Relaxed structures from a DFT study of As on B's site at the intrinsic stacking fault on (111) in BN (F-43m)

They can include metastable forms and reference structures, such as a clean host or a free molecule. Learned potentials proposed many of the starting structures, and made any amorphous part.

A guest at one site (AsB131N132), relaxed in r2SCAN:
264
Lattice="7.6573 -4.4209 0 0 8.8419 0 0 0 22.9619" pbc="T T T"
As 0.29 -0.167 0.105
N 3.816 -2.203 1.549
N 7.649 0.002 1.548
N 1.266 2.212 1.546
N 3.823 2.218 1.548
N 6.375 2.219 1.546
N 6.366 -2.192 1.563
N 2.555 0.021 1.562
N 5.098 0.005 1.551
N 2.545 4.425 1.551
N 5.082 4.426 1.563
N 1.26 6.619 1.562
N 7.542 -4.354 1.864
B 5.088 -2.937 2.079
B 1.272 -0.734 2.113
B 3.823 -0.726 2.079
B 6.369 -0.723 2.077
B 2.548 1.482 2.077
B 5.095 1.479 2.073
B 7.648 1.474 2.077
B 1.267 3.691 2.073
B 3.811 3.688 2.077
B 2.541 5.895 2.079
B 7.617 -2.894 2.163
B 6.315 3.693 2.163
N 5.094 -2.941 3.646
N 3.82 -0.732 3.644
N 6.37 -0.724 3.646
N 2.541 1.482 3.644
N 5.091 1.478 3.643
N 7.645 1.48 3.644
N 1.266 3.695 3.643
N 3.813 3.688 3.646
N 2.545 5.901 3.644
N 7.647 -2.904 3.7
N 1.278 -0.737 3.677
N 6.339 3.672 3.7
B 6.363 -3.673 4.191
B 2.547 -1.47 4.177
B 5.095 -1.465 4.165
B 7.648 -1.449 4.19
B 1.27 0.75 4.183
B 3.817 0.741 4.162
B 6.368 0.745 4.165
B 5.079 2.944 4.19
B 7.643 2.947 4.183
B 2.539 2.955 4.165
B 1.267 5.166 4.162
B 3.817 5.162 4.165
N 6.368 -3.676 5.741
N 2.549 -1.471 5.735
N 5.097 -1.468 5.728
N 7.648 -1.456 5.743
N 1.269 0.744 5.738
N 3.819 0.741 5.727
N 6.371 0.744 5.729
N 5.085 2.947 5.743
N 2.541 2.953 5.729
N 7.648 2.95 5.738
N 1.268 5.165 5.727
N 3.82 5.162 5.728
B 3.822 -2.206 6.25
B 5.096 0.006 6.247
B 2.543 4.426 6.247
B 7.649 -4.416 6.254
B 6.372 -2.201 6.255
B 2.546 0.004 6.251
B 7.649 0.011 6.253
B 1.268 2.219 6.254
B 3.815 2.213 6.253
B 6.369 2.214 6.254
B 5.092 4.424 6.255
B 1.27 6.636 6.251
N 7.651 -4.417 7.811
N 3.824 -2.208 7.809
N 6.375 -2.205 7.812
N 2.547 0.003 7.81
N 5.099 0.004 7.808
N 7.651 0.008 7.812
N 1.27 2.216 7.812
N 3.819 2.212 7.812
N 6.374 2.214 7.812
N 2.546 4.425 7.808
N 5.097 4.424 7.812
N 1.271 6.635 7.81
B 5.099 -2.944 8.329
B 7.652 -2.943 8.329
B 1.272 -0.734 8.328
B 3.824 -0.734 8.327
B 6.376 -0.732 8.328
B 2.546 1.477 8.33
B 5.098 1.476 8.328
B 7.652 1.478 8.33
B 1.271 3.689 8.328
B 3.822 3.687 8.328
B 6.375 3.687 8.329
B 2.548 5.898 8.327
N 5.102 -2.945 9.887
N 7.654 -2.945 9.887
N 1.274 -0.735 9.887
N 3.826 -0.735 9.886
N 6.378 -0.734 9.887
N 2.549 1.475 9.887
N 5.102 1.475 9.887
N 7.655 1.476 9.887
N 1.274 3.687 9.887
N 3.825 3.686 9.887
N 6.378 3.686 9.887
N 2.55 5.896 9.886
B 6.379 -3.683 10.409
B 2.551 -1.472 10.409
B 5.103 -1.472 10.409
B 7.655 -1.472 10.409
B 1.274 0.738 10.41
B 3.827 0.738 10.41
B 6.379 0.739 10.41
B 2.55 2.949 10.41
B 5.103 2.949 10.409
B 7.656 2.949 10.41
B 1.275 5.16 10.41
B 3.827 5.159 10.409
N 6.382 -3.684 11.98
N 2.554 -1.474 11.98
N 5.106 -1.474 11.98
N 1.277 0.736 11.98
N 3.83 0.736 11.98
N 6.382 0.737 11.98
N 0.001 2.947 11.98
N 2.553 2.947 11.98
N 5.106 2.947 11.98
N 1.277 5.158 11.98
N 3.83 5.158 11.98
N 0.001 7.368 11.98
B 5.107 -2.948 12.506
B 1.278 -0.738 12.506
B 3.83 -0.738 12.506
B 6.383 -0.738 12.506
B 0.002 1.473 12.506
B 2.554 1.473 12.506
B 5.107 1.473 12.506
B 1.278 3.683 12.506
B 3.83 3.684 12.506
B 6.383 3.684 12.506
B 0.002 5.894 12.506
B 2.554 5.894 12.506
N 5.109 -2.95 14.077
N 1.282 -0.739 14.077
N 3.833 -0.739 14.076
N 6.385 -0.74 14.076
N 0.005 1.471 14.075
N 2.557 1.471 14.076
N 5.11 1.471 14.076
N 1.281 3.682 14.076
N 3.834 3.682 14.076
N 6.387 3.682 14.075
N 0.005 5.892 14.076
N 2.557 5.892 14.076
B 6.387 -3.687 14.597
B 2.558 -1.477 14.598
B 5.11 -1.476 14.598
B 1.282 0.734 14.598
B 3.834 0.734 14.598
B 6.386 0.734 14.597
B 0.005 2.943 14.596
B 2.558 2.945 14.597
B 5.111 2.945 14.596
B 1.282 5.155 14.598
B 3.834 5.155 14.598
B 0.006 7.365 14.598
N 6.389 -3.688 16.155
N 2.561 -1.478 16.156
N 5.112 -1.478 16.157
N 1.285 0.732 16.156
N 3.838 0.733 16.155
N 6.389 0.731 16.154
N 0.007 2.94 16.151
N 2.561 2.944 16.154
N 5.115 2.945 16.151
N 1.284 5.152 16.155
N 3.836 5.154 16.157
N 0.009 7.364 16.156
B 3.837 -2.215 16.677
B 6.388 -2.216 16.672
B 0.009 -0.005 16.674
B 2.562 -0.006 16.675
B 5.113 -0.005 16.675
B 1.285 2.206 16.671
B 3.842 2.209 16.669
B 6.39 2.205 16.672
B 0.008 4.41 16.669
B 2.561 4.417 16.675
B 5.113 4.418 16.672
B 1.286 6.626 16.675
N 3.839 -2.216 18.24
N 6.389 -2.217 18.232
N 0.01 -0.005 18.234
N 2.566 -0.006 18.233
N 5.116 -0.006 18.236
N 1.29 2.205 18.229
N 3.849 2.211 18.223
N 6.393 2.202 18.229
N 0.01 4.403 18.223
N 2.563 4.415 18.236
N 5.115 4.418 18.232
N 1.288 6.623 18.233
B 0.008 1.471 18.747
B 2.582 1.476 18.734
B 6.388 3.679 18.747
B 0.013 5.868 18.734
B 5.115 -2.953 18.756
B 1.288 -0.743 18.755
B 3.84 -0.742 18.759
B 6.39 -0.748 18.752
B 5.12 1.469 18.751
B 1.288 3.674 18.751
B 3.843 3.683 18.752
B 2.563 5.888 18.759
N 5.119 -2.955 20.323
N 6.388 -0.752 20.317
N 1.284 -0.741 20.322
N 3.842 -0.743 20.322
N 0.011 1.477 20.305
N 2.6 1.488 20.271
N 5.123 1.467 20.318
N 1.291 3.673 20.317
N 3.845 3.686 20.317
N 6.384 3.673 20.305
N 0.012 5.847 20.271
N 2.564 5.886 20.322
B 6.398 -3.693 20.834
B 2.565 -1.481 20.842
B 5.114 -1.484 20.848
B 3.853 0.734 20.836
B 6.387 0.711 20.833
B 1.325 0.789 20.77
B 0.009 2.945 20.84
B 5.112 2.941 20.84
B 7.637 2.879 20.77
B 2.579 2.956 20.833
B 1.291 5.139 20.836
B 3.843 5.156 20.848
N 1.457 0.953 22.251
N 7.561 2.684 22.251
N 6.369 -3.677 22.412
N 2.565 -1.48 22.397
N 5.109 -1.487 22.42
N 3.863 0.735 22.411
N 6.364 0.682 22.413
N 5.101 2.939 22.412
N 0.005 2.955 22.412
N 2.592 2.99 22.413
N 1.295 5.129 22.411
N 3.842 5.162 22.42
B 3.836 -2.214 22.937
B 2.583 0.011 22.93
B 5.108 -0.022 22.939
B 6.331 2.135 22.907
B 3.837 2.215 22.94
B 1.317 2.292 22.907
B 0 4.412 22.94
B 2.573 4.43 22.939
B 1.282 6.6 22.93
B 6.389 -2.204 22.952
B 5.103 4.412 22.952
